Relaxed point defects in Zn2V2O7 (P-1)

Each is one defect in a periodic cell, named by the atoms that it adds and removes. Nearby atoms may have rearranged, and its site needn't be the most stable one. Unless it was free, the lattice is the bulk crystal's, which may come from another functional.

One O vacancy (O55V16Zn16, net moment 2 μB), relaxed in r2SCAN:
87
Lattice="9.1777 5.0362 0.0116 1.9093 2.755 10.0235 5.8134 -5.1729 20.2005" pbc="T T T"
V 1.739 -0.644 4.093
O 2.249 0.898 4.337
O 9.253 4.224 4.497
O 4.625 1.739 5.495
O 6.958 3.375 5.461
Zn 7.881 5.163 5.739
V 5.751 2.645 6.441
O 9.953 3.699 7.441
O 4.912 3.883 7.356
O 6.441 1.58 7.484
O 10.421 6.761 7.525
O 7.786 5.208 7.732
O 3.585 -0.135 7.773
V 8.882 4.318 8.767
V 4.716 -1.001 8.945
Zn 2.527 1.095 8.871
Zn 7.56 1.028 9.014
O 3.246 2.932 9.239
O 8.255 2.897 9.32
O 6.206 -0.198 9.822
O 10.213 5.002 9.782
O 3.735 0.094 10.299
O 7.844 5.435 10.28
O 5.836 2.354 10.712
O 10.825 2.157 10.833
Zn 6.404 4.175 11.1
V 5.194 0.899 11.206
Zn 11.491 4.016 11.168
V 9.179 6.099 11.346
O 10.211 5.118 12.332
O 6.188 -0.071 12.376
O 7.628 3.647 12.546
O 4.018 1.539 12.588
O 3.408 -1.52 12.71
O 9.165 1.307 12.741
V 8.272 2.563 13.596
V 4.13 -2.618 13.698
Zn 6.254 -0.079 14.265
Zn 10.19 5.195 14.302
O 7.024 1.806 14.518
O 9.358 3.398 14.621
O 5.238 -1.789 14.7
O 12.098 1.666 14.663
O 4.58 1.032 15.302
O 7.463 -0.827 15.643
O 9.827 0.745 15.617
O 11.54 4.365 15.653
Zn 6.655 -2.633 15.93
Zn 10.707 2.526 15.883
Zn 6.305 2.596 16.117
V 12.688 5.249 16.529
V 8.573 0.093 16.615
O 7.698 1.391 17.348
O 4.363 -0.798 17.47
O 12.856 1.168 17.485
O 9.217 -0.914 17.753
O 6.629 -2.65 17.926
O 10.706 2.639 17.861
V 11.831 1.714 18.813
Zn 5.451 -1.468 19.005
Zn 10.473 -1.533 19.095
O 11.215 0.311 19.427
O 6.176 0.235 19.474
O 13.174 2.444 19.802
O 9.075 -2.822 19.892
O 10.791 2.817 20.418
O 6.683 -2.58 20.548
O 8.699 -0.346 20.887
O 13.855 -0.413 21.074
Zn 14.306 1.436 21.152
Zn 9.268 1.565 21.231
V 12.089 3.502 21.428
V 7.977 -1.703 21.503
O 13.218 2.532 22.406
O 9.079 -2.61 22.479
O 10.479 1.045 22.694
O 11.992 -1.276 22.793
O 6.901 -1.089 22.758
V 11.153 -0.03 23.738
Zn 13.087 2.629 24.409
Zn 9.075 -2.583 24.476
O 9.943 -0.763 24.713
O 12.294 0.807 24.695
O 14.498 1.792 25.643
O 7.695 -1.692 25.681
V 15.616 2.638 26.625
V 9.681 -0.805 28.917
